Relaxed structures from a DFT study of the reaction Al* + BBr3(g) → [1 B in Al's place]* + AlBr3(g) at a top Al atom (originally bonded to 3 O) on bare amorphous Al2O3

They can include metastable forms and reference structures, such as a clean host or a free molecule. Learned potentials proposed many of the starting structures, and made any amorphous part.

A slab (Al35BH6O57), relaxed in r2SCAN+rVV10 with the first 52 atoms held:
99
Lattice="10.3634 0 0 -0.0736 10.699 0 0 0 30" pbc="T T F"
H 0.559 4.656 6
H 9.607 0.713 6.199
H 5.632 10.403 6.731
O 0.467 5.129 6.829
O 9.748 10.666 6.761
H 9.216 6.821 7.071
O 5.081 10.394 7.52
H 5.85 3.325 7.611
H 1.074 0.032 7.696
O 8.667 6.339 7.703
O 9.895 2.857 7.856
O 7.309 9.059 7.923
O 7.394 1.112 8.008
O 5.21 2.731 8.013
O 2.407 3.369 8.13
Al 9.449 4.684 8.081
Al 1.776 5.05 8.104
O 2.843 6.349 8.106
Al 8.641 10.293 8.097
O 1.708 0.529 8.281
Al 1.059 2.227 8.485
Al 5.694 1.061 8.626
O 7.882 4.029 8.639
O 9.609 8.793 8.656
Al 8.473 2.212 8.85
Al 5.698 9.097 8.78
Al 8.071 7.672 8.858
O 3.776 9.044 9.201
Al 3.864 3.176 9.336
O 0.419 4.942 9.326
O 9.387 0.712 9.424
Al 3.141 7.388 9.432
O 4.031 1.361 9.509
O 6.329 7.542 9.528
Al 2.936 10.63 9.5
O 5.972 10.427 9.972
Al 6.879 4.149 10.114
O 0.801 2.328 10.245
O 5.134 4.168 10.174
Al 10.305 8.272 10.16
O 1.593 7.613 10.329
O 9.011 7.104 10.36
O 7.605 2.534 10.503
O 2.728 4.054 10.619
Al 0.226 0.58 10.739
O 4.096 6.629 10.674
Al 0.954 4.024 10.781
O 1.936 10.629 10.955
O 7.274 5.504 11.122
Al 5.875 6.843 11.183
O 9.971 9.604 11.252
Al 4.009 4.947 11.604
Al 5.862 10.122 11.686
Al 8.954 6.02 11.753
Al 8.084 1.841 12.009
O 10.169 4.614 11.99
Al 1.818 7.168 12.049
O 9.767 1.362 12.182
O 6.272 8.403 12.151
O 7.211 0.394 12.485
O 0.089 7.342 12.486
O 2.466 5.636 12.629
O 4.368 10.521 12.574
O 4.556 3.49 12.723
O 5.22 5.969 12.665
Al 2.499 10.346 12.689
O 2.528 8.504 12.933
Al 10.067 9.018 12.929
O 2.321 1.47 13.234
O 7.572 2.806 13.435
O 8.524 5.758 13.441
Al 0.568 1.362 13.543
O 0.754 10.296 13.567
Al 3.468 2.625 13.835
Al 6.898 8.364 13.821
O 8.514 9.095 13.756
Al 5.906 3.266 13.877
Al 9.915 4.635 13.865
Al 7.758 10.656 14.147
O -0.009 2.891 14.191
Al 4.798 0.019 14.363
Al 2.414 5.396 14.402
Al 5.194 6.058 14.395
O 4.963 1.791 14.527
O 6.248 9.862 14.607
Al 2.658 8.311 14.741
O 0.703 5.668 14.767
Al 8.72 2.666 14.897
O 2.874 3.842 14.857
O 6.096 4.643 14.941
O 3.574 6.698 14.911
O 6.564 7.076 14.898
O 3.387 9.855 14.999
Al 7.889 5.805 15.104
O 8.676 0.994 15.172
B 0.15 6.9 15.349
O 1.066 7.913 15.364
O 8.734 4.277 15.456
O 9.228 6.898 15.719
